Relaxed structures from a DFT study of NO adsorbed on α-cristobalite SiO2(101) with 2.4 OSiMe3 and 2.4 OH per nm²

They can include metastable forms and reference structures, such as a clean host or a free molecule. Learned potentials proposed many of the starting structures, and made any amorphous part.

A slab (C12H48NO65Si36, net moment 1 μB), relaxed in r2SCAN+rVV10 with the first 40 atoms held:
162
Lattice="12.8567 0 0 -2.0524 12.6918 0 0 0 29" pbc="T T F"
H 7.08 2.814 5
H 3.353 5.987 5
H -0.375 9.16 5
H 8.755 12.333 5
H 1.73 0.184 5.474
H 10.859 3.357 5.474
H 7.132 6.53 5.474
H 3.405 9.703 5.474
O 5.86 1.102 6.332
O 2.133 4.275 6.332
O 11.262 7.448 6.332
O 7.535 10.621 6.332
Si 6.589 2.542 6.355
Si 2.862 5.715 6.355
Si -0.866 8.888 6.355
Si 8.264 12.061 6.355
Si 2.254 0.294 6.843
O 9.267 0.518 6.773
Si 11.383 3.467 6.843
O 5.539 3.691 6.773
Si 7.656 6.64 6.843
O 1.812 6.864 6.773
Si 3.929 9.813 6.843
O 10.941 10.037 6.773
O 0 2.816 6.898
O 9.129 5.989 6.898
O 5.402 9.162 6.898
O 1.675 12.335 6.898
Si 5.232 0.017 7.345
O 2.383 1.84 7.29
Si 1.505 3.19 7.345
O 11.512 5.013 7.29
Si 10.634 6.363 7.345
O 7.785 8.186 7.29
Si 6.907 9.536 7.345
O 4.058 11.358 7.29
O 7.806 2.577 7.414
O 4.078 5.75 7.414
O 0.351 8.923 7.414
O 9.48 12.096 7.414
Si 9.103 1.724 7.83
Si 5.377 4.892 7.848
Si 1.647 8.066 7.837
O 10.411 2.67 7.866
O 6.681 5.846 7.866
O 2.954 9.015 7.867
Si 10.78 11.234 7.858
O -0.775 12.192 7.864
O 5.267 0.618 8.843
O 1.548 3.808 8.842
O 10.684 7.006 8.827
O 6.918 10.164 8.846
O 8.864 1.134 9.304
O 5.194 4.299 9.339
O 1.417 7.447 9.305
O 10.609 10.639 9.352
O 9.569 5.09 10.185
O 5.789 8.287 10.248
Si 4.829 0.236 10.349
O 0.507 1.893 10.283
Si 1.117 3.387 10.34
Si 10.227 6.564 10.309
Si 6.471 9.749 10.344
O 2.083 11.471 10.346
O 11.097 0.599 10.599
Si 9.605 1.187 10.73
O 3.607 6.88 10.679
O 7.364 3.772 10.78
Si 5.867 4.371 10.808
Si 2.119 7.505 10.754
Si -1.623 10.679 10.849
O 3.76 1.327 10.869
O -0.01 4.402 10.9
O 9.119 7.59 10.877
O -0.114 10.109 10.862
O 5.389 10.779 10.97
O 6.117 0.303 11.319
Si 12.541 0.9 11.266
O 9.702 2.699 11.306
O 2.375 3.482 11.349
Si 8.878 4.087 11.254
O 5.952 5.898 11.347
O 11.487 6.59 11.314
Si 5.07 7.248 11.258
O 2.237 9.023 11.289
O 7.737 9.759 11.343
Si 1.399 10.41 11.367
O -1.578 12.197 11.414
O 8.745 0.277 11.731
O 4.967 3.503 11.824
Si -0.112 5.72 11.835
O 1.232 6.616 11.761
O 10.319 9.763 11.817
Si 3.63 2.598 11.852
Si 8.975 8.865 11.868
Si 5.316 12.13 11.864
O 8.969 4.713 12.748
O 12.395 1.537 12.751
H 11.992 2.407 12.829
O 5.003 7.844 12.768
H 8.503 5.536 12.92
H 4.561 8.69 12.894
O 1.512 10.862 12.902
H 1.119 11.636 13.346
O 3.398 2.087 13.355
O -0.307 5.28 13.371
O 8.707 8.333 13.357
O 5.151 11.827 13.436
H 7.899 2.262 13.482
H 0.082 8.412 13.711
H 6.218 1.983 13.938
H 11.22 8.038 13.879
H 10.065 0.299 14.086
H 6.711 6.09 14.199
H 6.373 9.921 14.222
C 7.252 1.882 14.275
C -0.665 7.953 14.366
H 0.874 3.359 14.563
H 2.245 6.444 14.582
Si 7.674 0.119 14.708
Si -0.203 6.194 14.763
Si 7.987 8.121 14.835
H 0.681 1.648 14.916
Si 3.042 2.251 14.933
C 9.515 0.002 14.982
H 8.22 5.617 15.013
C 7.416 6.353 14.994
H 7.395 2.537 15.139
C 6.514 9.24 15.06
N 0.819 12.379 15.065
C 1.242 2.543 15.187
H 4.158 4.419 15.213
H 5.601 8.65 15.16
H -0.706 8.544 15.283
H 7.796 11.695 15.264
C 1.553 6.182 15.387
H 0.504 10.398 15.485
H 10.473 5.384 15.583
O 3.423 0.781 15.682
H 9.805 0.687 15.784
H 5.188 3.102 15.772
C 4.162 3.47 15.753
H 1.85 5.216 15.794
H 6.871 6.256 15.938
C 11.493 5.388 15.972
H 9.661 9.515 16.008
H 6.626 9.842 15.963
C 0.893 11.28 15.989
H 11.785 4.348 16.136
H 3.634 12.614 16.147
H 1.037 2.785 16.233
H 1.674 6.926 16.18
H 10.071 7.804 16.163
C 9.246 8.514 16.15
C 4.665 12.259 16.203
H 1.928 11.101 16.298
H 4.652 11.171 16.291
H 3.849 3.667 16.781
H 11.49 5.893 16.941
H 0.303 11.496 16.888
H 8.765 8.489 17.132
H 5.107 12.666 17.116

A slab (C12H48NO65Si36, net moment 1 μB), relaxed in r2SCAN+rVV10 with the first 40 atoms held:
162
Lattice="12.8567 0 0 -2.0524 12.6918 0 0 0 29" pbc="T T F"
H 7.08 2.814 5
H 3.353 5.987 5
H -0.375 9.16 5
H 8.755 12.333 5
H 1.73 0.184 5.474
H 10.859 3.357 5.474
H 7.132 6.53 5.474
H 3.405 9.703 5.474
O 5.86 1.102 6.332
O 2.133 4.275 6.332
O 11.262 7.448 6.332
O 7.535 10.621 6.332
Si 6.589 2.542 6.355
Si 2.862 5.715 6.355
Si -0.866 8.888 6.355
Si 8.264 12.061 6.355
Si 2.254 0.294 6.843
O 9.267 0.518 6.773
Si 11.383 3.467 6.843
O 5.539 3.691 6.773
Si 7.656 6.64 6.843
O 1.812 6.864 6.773
Si 3.929 9.813 6.843
O 10.941 10.037 6.773
O 0 2.816 6.898
O 9.129 5.989 6.898
O 5.402 9.162 6.898
O 1.675 12.335 6.898
Si 5.232 0.017 7.345
O 2.383 1.84 7.29
Si 1.505 3.19 7.345
O 11.512 5.013 7.29
Si 10.634 6.363 7.345
O 7.785 8.186 7.29
Si 6.907 9.536 7.345
O 4.058 11.358 7.29
O 7.806 2.577 7.414
O 4.078 5.75 7.414
O 0.351 8.923 7.414
O 9.48 12.096 7.414
Si 9.105 1.723 7.833
Si 5.377 4.891 7.848
Si 1.648 8.066 7.837
O 10.411 2.672 7.866
O 6.681 5.846 7.865
O 2.953 9.019 7.867
Si 10.777 11.234 7.851
O -0.775 12.19 7.866
O 1.523 3.828 8.831
O 10.702 7.001 8.829
O 6.933 10.168 8.844
O 5.244 0.61 8.854
O 8.89 1.132 9.312
O 5.203 4.293 9.339
O 1.444 7.435 9.303
O 10.579 10.629 9.335
O 9.655 5.044 10.186
O 5.881 8.255 10.249
O 0.612 1.854 10.282
Si 1.169 3.368 10.336
Si 10.291 6.526 10.314
Si 4.895 0.218 10.386
Si 6.544 9.724 10.35
O 2.198 11.433 10.419
O 11.165 0.621 10.562
O 3.672 6.888 10.648
Si 9.659 1.168 10.726
O 7.415 3.764 10.713
Si 2.171 7.475 10.741
O -0.065 10.074 10.671
Si 5.916 4.351 10.79
Si -1.571 10.639 10.793
O 9.175 7.526 10.91
O 3.831 1.268 10.999
O 0.031 4.322 10.98
O 5.461 10.722 11.021
Si 12.614 0.865 11.24
Si 8.914 4.063 11.242
O 6.234 0.291 11.285
O 9.724 2.668 11.336
O 2.485 3.499 11.253
O 5.999 5.871 11.346
O 11.569 6.555 11.297
Si 5.133 7.23 11.251
O 2.251 8.984 11.305
O 7.841 9.738 11.31
Si 1.391 10.364 11.33
O -1.533 12.147 11.384
O 8.848 0.213 11.729
O 1.317 6.541 11.736
O 5.054 3.466 11.823
O 10.426 9.7 11.789
Si 3.684 2.616 11.872
Si -0.047 5.684 11.856
Si 9.062 8.834 11.861
Si 5.401 12.1 11.874
O 12.478 1.485 12.737
O 8.953 4.701 12.733
H 12.073 2.356 12.812
O 5.059 7.825 12.761
O 1.127 10.826 12.835
H 8.518 5.548 12.872
H 4.671 8.698 12.876
O 3.342 2.302 13.403
O -0.239 5.324 13.414
O 8.797 8.342 13.36
O 5.205 11.817 13.448
H 7.841 2.238 13.463
H 1.693 11.333 13.457
H 0.378 8.454 13.628
H 11.518 8.163 13.912
H 6.179 1.922 13.965
H 10.096 0.34 14.072
C 7.223 1.862 14.281
H 2.493 6.34 14.344
C -0.341 8.044 14.34
H 6.51 9.94 14.325
H -0.681 11.696 14.397
H 6.985 6.067 14.513
Si 7.705 0.118 14.725
H 0.914 3.421 14.738
O 2.043 12.424 14.666
Si 0.056 6.276 14.755
Si 2.895 1.998 14.928
Si 8.191 8.19 14.89
C 9.556 0.046 14.974
H 0.439 1.751 14.951
N 2.959 0.217 15.059
H 7.365 2.545 15.122
H 8.625 5.719 15.091
H 5.76 8.554 15.108
C 6.641 9.197 15.112
C 1.86 6.156 15.217
C 7.778 6.399 15.191
H -0.289 8.668 15.236
C 1.152 2.506 15.282
H 7.848 11.745 15.267
C -0.172 11.969 15.326
H 2.129 5.184 15.634
H 9.838 0.742 15.77
H 10.772 5.672 15.832
H 9.825 9.796 15.822
H 0.26 11.071 15.768
H 4.354 3.737 15.867
H 5.073 2.135 16.044
H 2.106 6.914 15.966
H -0.885 12.423 16.014
C 4.138 2.692 16.105
C 11.825 5.606 16.109
H 10.371 8.141 16.096
C 9.493 8.787 16.083
H 6.672 9.726 16.067
H 7.388 6.291 16.207
H 3.709 12.334 16.169
H 1.005 2.693 16.348
H 12.049 4.556 16.305
C 4.789 12.217 16.26
H 4.998 11.164 16.453
H -0.892 6.16 17.041
H 7.185 0.1 17.125
H 3.775 2.645 17.133
H 9.085 8.822 17.096

A slab (C12H48O64Si36), relaxed in r2SCAN+rVV10 with the first 40 atoms held:
160
Lattice="12.8567 0 0 -2.0524 12.6918 0 0 0 29" pbc="T T F"
H 7.08 2.814 5
H 3.353 5.987 5
H -0.375 9.16 5
H 8.755 12.333 5
H 1.73 0.184 5.474
H 10.859 3.357 5.474
H 7.132 6.53 5.474
H 3.405 9.703 5.474
O 5.86 1.102 6.332
O 2.133 4.275 6.332
O 11.262 7.448 6.332
O 7.535 10.621 6.332
Si 6.589 2.542 6.355
Si 2.862 5.715 6.355
Si -0.866 8.888 6.355
Si 8.264 12.061 6.355
Si 2.254 0.294 6.843
O 9.267 0.518 6.773
Si 11.383 3.467 6.843
O 5.539 3.691 6.773
Si 7.656 6.64 6.843
O 1.812 6.864 6.773
Si 3.929 9.813 6.843
O 10.941 10.037 6.773
O 0 2.816 6.898
O 9.129 5.989 6.898
O 5.402 9.162 6.898
O 1.675 12.335 6.898
Si 5.232 0.017 7.345
O 2.383 1.84 7.29
Si 1.505 3.19 7.345
O 11.512 5.013 7.29
Si 10.634 6.363 7.345
O 7.785 8.186 7.29
Si 6.907 9.536 7.345
O 4.058 11.358 7.29
O 7.806 2.577 7.414
O 4.078 5.75 7.414
O 0.351 8.923 7.414
O 9.48 12.096 7.414
Si 9.104 1.722 7.835
Si 5.377 4.891 7.847
Si 1.649 8.069 7.839
O 10.411 2.671 7.866
O 6.681 5.845 7.866
O 2.957 9.016 7.865
Si 10.778 11.235 7.854
O -0.774 12.19 7.865
O 5.281 0.634 8.837
O 10.677 7 8.828
O 6.936 10.15 8.847
O 1.521 3.801 8.851
O 8.88 1.123 9.31
O 5.18 4.295 9.334
O 1.431 7.485 9.324
O 10.586 10.64 9.344
O 9.609 5.066 10.215
O 2.121 11.405 10.236
Si 4.839 0.184 10.321
O 0.488 1.885 10.299
Si 10.249 6.549 10.316
O 5.878 8.223 10.26
Si 6.509 9.709 10.341
Si 1.123 3.369 10.358
O 11.094 0.576 10.652
O 7.374 3.766 10.732
O 3.633 6.936 10.672
Si 9.598 1.161 10.751
Si 5.862 4.322 10.799
Si 2.136 7.525 10.773
O -0.111 10.097 10.787
Si -1.62 10.667 10.828
O 3.732 1.214 10.883
O 9.138 7.563 10.898
O 5.4 10.72 10.943
O 0.021 4.375 10.987
O 6.11 0.23 11.312
Si 12.549 0.881 11.292
O 9.685 2.671 11.332
O 2.415 3.428 11.324
Si 8.874 4.066 11.258
O 11.533 6.595 11.287
Si 5.104 7.225 11.274
O 7.773 9.755 11.341
Si 1.389 10.422 11.302
O 5.912 5.832 11.389
O 2.207 9.028 11.374
O -1.555 12.18 11.406
O 8.725 0.241 11.736
Si 3.639 2.509 11.847
O 5 3.381 11.781
O 1.28 6.592 11.759
O 10.346 9.745 11.808
Si 5.317 12.061 11.849
Si -0.085 5.733 11.865
Si 9.001 8.85 11.875
O 12.448 1.486 12.794
O 8.913 4.677 12.759
O 5.05 7.832 12.778
O 1.429 11.061 12.793
H 12.069 2.364 12.907
H 8.463 5.511 12.922
H 4.668 8.707 12.904
H 1.08 11.949 12.921
O 3.393 1.992 13.349
O -0.306 5.403 13.423
O 8.731 8.332 13.365
H 0.019 8.488 13.442
O 5.142 11.691 13.403
H 7.664 2.136 13.634
H 11.183 8.207 13.847
H 5.978 1.729 13.957
H 3.872 4.958 14.171
C -0.656 8.136 14.227
H 9.895 0.353 14.278
H 6.404 9.875 14.328
C 6.988 1.685 14.366
H 0.93 3.615 14.403
H 6.858 6.049 14.393
H 2.259 6.811 14.54
H 5.247 3.986 14.693
Si -0.173 6.418 14.747
Si 5.455 12.629 14.752
Si 3.183 2.665 14.86
C 4.203 4.224 14.91
Si 8.093 8.129 14.881
H 0.842 1.975 15.046
C 1.367 2.929 15.13
H 8.453 5.631 15.058
C 7.627 6.341 15.115
H -0.56 8.836 15.061
C 6.553 9.145 15.122
C 7.282 12.646 15.127
H 5.669 8.506 15.155
H 7.023 2.314 15.261
C 1.586 6.506 15.345
H 7.686 11.662 15.365
H 10.547 5.631 15.72
H 1.948 5.565 15.754
H 3.414 11.771 15.829
H 4.165 4.707 15.89
H 9.674 9.706 15.937
H 3.331 0.461 15.97
H 9.527 0.608 15.982
C 11.587 5.666 16.047
H 4.859 1.333 16.126
C 3.777 1.446 16.13
H 1.182 3.329 16.131
H 7.174 6.234 16.105
H 1.656 7.263 16.132
H 10.252 8.052 16.134
C 9.361 8.676 16.129
H 6.617 9.686 16.067
C 4.459 11.873 16.128
H 11.904 4.639 16.245
H 4.828 10.878 16.375
H 11.63 6.218 16.989
H 4.492 12.481 17.035
H 3.479 1.781 17.127
H 8.921 8.644 17.129
